Relaxed crystal structures

LaO(OH) (P21/m), relaxed in r2SCAN:
{"group": "P2_1/m", "cell": {"a": 4.449, "b": 3.943, "c": 6.426, "beta": 107.35}, "sites": [["La", "2e", 0.1697, 0.25, 0.3072], ["O", "2e", 0.7403, 0.25, 0.4623], ["O", "2e", 0.7422, 0.25, 0.9399], ["H", "2e", 0.5218, 0.25, 0.9297]]}

BeB4O6(OH)2 (P21), relaxed in r2SCAN:
{"group": "P2_1", "cell": {"a": 10.991, "b": 4.229, "c": 4.457, "beta": 90.01}, "sites": [["Be", "2a", 0.251, 0.975, 0.3365], ["B", "2a", 0.003, 0.9298, 0.3296], ["B", "2a", 0.4964, 0.9653, 0.3258], ["B", "2a", 0.1176, 0.9621, 0.8325], ["B", "2a", 0.383, 0.4756, 0.1695], ["O", "2a", 0.0206, 0.7882, 0.6397], ["O", "2a", 0.5274, 0.8178, 0.6267], ["O", "2a", 0.1189, 0.8761, 0.1546], ["O", "2a", 0.0986, 0.2923, 0.8022], ["O", "2a", 0.4042, 0.4139, 0.8645], ["O", "2a", 0.3806, 0.8166, 0.2407], ["O", "2a", 0.2344, 0.8877, 0.6896], ["O", "2a", 0.2628, 0.3458, 0.2602], ["H", "2a", 0.274, 0.6869, 0.7368], ["H", "2a", 0.1964, 0.4067, 0.1262]]}

HB3O5 (P21), relaxed in r2SCAN:
{"group": "P2_1", "cell": {"a": 6.855, "b": 4.216, "c": 4.684, "beta": 111.73}, "sites": [["B", "2a", 0.1791, 0.0026, 0.8645], ["B", "2a", 0.2076, 0.4999, 0.214], ["B", "2a", 0.3844, 0.9928, 0.4942], ["O", "2a", 0.9631, 0.9224, 0.6988], ["O", "2a", 0.248, 0.8469, 0.1908], ["O", "2a", 0.1932, 0.3545, 0.9185], ["O", "2a", 0.3174, 0.9083, 0.7266], ["O", "2a", 0.4, 0.3475, 0.4438], ["H", "2a", 0.1261, 0.4603, 0.7176]]}

HB3O5 (P21), relaxed in r2SCAN:
{"group": "P2_1", "cell": {"a": 6.936, "b": 4.203, "c": 4.715, "beta": 111.8}, "sites": [["B", "2a", 0.1881, 0.008, 0.8674], ["B", "2a", 0.2202, 0.4821, 0.1867], ["B", "2a", 0.382, 0.9799, 0.4827], ["O", "2a", 0.9543, 0.9121, 0.7024], ["O", "2a", 0.2562, 0.8313, 0.1757], ["O", "2a", 0.1877, 0.3409, 0.9074], ["O", "2a", 0.2986, 0.8982, 0.6954], ["O", "2a", 0.404, 0.3329, 0.4356], ["H", "2a", 0.9075, 0.9437, 0.4781]]}

BeB4O6(OH)2 (P21), relaxed in r2SCAN:
{"group": "P2_1", "cell": {"a": 10.499, "b": 4.238, "c": 4.745, "beta": 90.62}, "sites": [["Be", "2a", 0.3778, 0.49, 0.1693], ["B", "2a", 0.1209, -0.0003, 0.7778], ["B", "2a", 0.1337, 0.474, 0.0843], ["B", "2a", 0.2389, 0.9859, 0.2889], ["B", "2a", 0.4885, -0.012, 0.3515], ["O", "2a", 0.9787, 0.9069, 0.7236], ["O", "2a", 0.1561, 0.8251, 0.054], ["O", "2a", 0.12, 0.3335, 0.8177], ["O", "2a", 0.1956, 0.8936, 0.5545], ["O", "2a", 0.2417, 0.3297, 0.2357], ["O", "2a", 0.3704, 0.8614, 0.2352], ["O", "2a", 0.4789, 0.3319, 0.3816], ["O", "2a", 0.4062, 0.4107, 0.8438], ["H", "2a", 0.952, 0.9348, 0.5246], ["H", "2a", 0.3254, 0.3978, 0.742]]}

BeB9O13(OH)3 (P1), relaxed in r2SCAN:
{"group": "P1", "cell": {"a": 10.385, "b": 4.211, "c": 4.67, "alpha": 89.87, "beta": 90.7, "gamma": 89.88}, "sites": [["Be", "1a", 0.3793, 0.501, 0.1528], ["B", "1a", 0.1135, 0.9883, 0.781], ["B", "1a", 0.1267, 0.4876, 0.1203], ["B", "1a", 0.2417, 0.9934, 0.3007], ["B", "1a", 0.5003, 0.9982, 0.3058], ["B", "1a", 0.6247, 0.9851, 0.8242], ["B", "1a", 0.8884, 0.4945, 0.2292], ["B", "1a", 0.8749, 0.9909, 0.8927], ["B", "1a", 0.7641, 0.4863, 0.7057], ["B", "1a", 0.5156, 0.4898, 0.6278], ["O", "1a", 0.9809, 0.912, 0.7186], ["O", "1a", 0.1518, 0.8365, 0.073], ["O", "1a", 0.1195, 0.3449, 0.8239], ["O", "1a", 0.2034, 0.8963, 0.5753], ["O", "1a", 0.2427, 0.3384, 0.241], ["O", "1a", 0.3715, 0.8678, 0.2369], ["O", "1a", 0.4884, 0.3423, 0.3538], ["O", "1a", 0.4039, 0.4408, 0.8152], ["O", "1a", 0.0192, 0.4105, 0.2892], ["O", "1a", 0.849, 0.3396, 0.9347], ["O", "1a", 0.8825, 0.8478, 0.1824], ["O", "1a", 0.8004, 0.4022, 0.4346], ["O", "1a", 0.7565, 0.8406, 0.7653], ["O", "1a", 0.6307, 0.3406, 0.761], ["O", "1a", 0.5407, 0.8373, 0.5936], ["O", "1a", 0.5895, 0.9127, 0.0987], ["H", "1a", 0.0685, 0.4438, 0.6674], ["H", "1a", 0.3249, 0.494, 0.7104], ["H", "1a", 0.9297, 0.9505, 0.342]]}

BeB9O13(OH)3 (P1), relaxed in r2SCAN:
{"group": "P1", "cell": {"a": 10.834, "b": 4.196, "c": 4.43, "alpha": 90.49, "beta": 89.66, "gamma": 89.56}, "sites": [["Be", "1a", 0.2557, 0.9752, 0.3343], ["B", "1a", 0.0038, 0.9292, 0.3308], ["B", "1a", 0.505, 0.9612, 0.3215], ["B", "1a", 0.1187, 0.961, 0.8342], ["B", "1a", 0.3906, 0.4739, 0.1675], ["B", "1a", 0.7518, 0.4902, 0.6738], ["B", "1a", 0.9967, 0.434, 0.6662], ["B", "1a", 0.5114, 0.4679, 0.6702], ["B", "1a", 0.8811, 0.4713, 0.1706], ["B", "1a", 0.632, 0.9554, 0.8245], ["O", "1a", 0.0215, 0.7878, 0.6415], ["O", "1a", 0.5289, 0.8199, 0.6288], ["O", "1a", 0.1224, 0.8736, 0.1556], ["O", "1a", 0.096, 0.2929, 0.809], ["O", "1a", 0.4137, 0.4, 0.864], ["O", "1a", 0.3871, 0.8172, 0.2325], ["O", "1a", 0.2379, 0.8892, 0.6883], ["O", "1a", 0.2685, 0.3472, 0.263], ["O", "1a", 0.9811, 0.2906, 0.3574], ["O", "1a", 0.4827, 0.3178, 0.3707], ["O", "1a", 0.8723, 0.377, 0.8416], ["O", "1a", 0.902, 0.7947, 0.1988], ["O", "1a", 0.6067, 0.905, 0.1327], ["O", "1a", 0.6357, 0.3178, 0.7606], ["O", "1a", 0.7671, 0.3846, 0.3396], ["O", "1a", 0.7417, 0.8147, 0.7131], ["H", "1a", 0.2775, 0.6859, 0.7336], ["H", "1a", 0.1998, 0.4174, 0.1375], ["H", "1a", 0.7395, 0.1638, 0.3051]]}

BeB9O13(OH)3 (P1), relaxed in r2SCAN:
{"group": "P1", "cell": {"a": 10.5, "b": 4.191, "c": 4.646, "alpha": 89.18, "beta": 91.13, "gamma": 89.72}, "sites": [["Be", "1a", 0.1176, 1.0102, 0.7977], ["B", "1a", 0.1298, 0.4963, 0.1242], ["B", "1a", 0.2538, 0.9803, 0.288], ["B", "1a", 0.3856, 0.4794, 0.1516], ["B", "1a", 0.5069, 0.9793, 0.3179], ["B", "1a", 0.6287, 0.9783, 0.8339], ["B", "1a", 0.8954, 0.5046, 0.2338], ["B", "1a", 0.8706, 0.9824, 0.9156], ["B", "1a", 0.7683, 0.4804, 0.7089], ["B", "1a", 0.5113, 0.4793, 0.6657], ["O", "1a", 0.9747, 0.9145, 0.7099], ["O", "1a", 0.1597, 0.8406, 0.1016], ["O", "1a", 0.1219, 0.3841, 0.827], ["O", "1a", 0.2305, 0.909, 0.5881], ["O", "1a", 0.2575, 0.3328, 0.2326], ["O", "1a", 0.38, 0.8295, 0.2268], ["O", "1a", 0.4774, 0.3288, 0.3683], ["O", "1a", 0.4108, 0.4282, 0.8599], ["O", "1a", 0.0283, 0.4063, 0.2957], ["O", "1a", 0.8487, 0.3314, 0.9425], ["O", "1a", 0.893, 0.8408, 0.1815], ["O", "1a", 0.8087, 0.4028, 0.4423], ["O", "1a", 0.7535, 0.8334, 0.7703], ["O", "1a", 0.6325, 0.3274, 0.756], ["O", "1a", 0.5365, 0.8281, 0.6109], ["O", "1a", 0.5968, 0.9139, 0.1175], ["H", "1a", 0.9473, 0.95, 0.5047], ["H", "1a", 0.0575, 0.4767, 0.695], ["H", "1a", 0.2751, 0.7187, 0.6589]]}
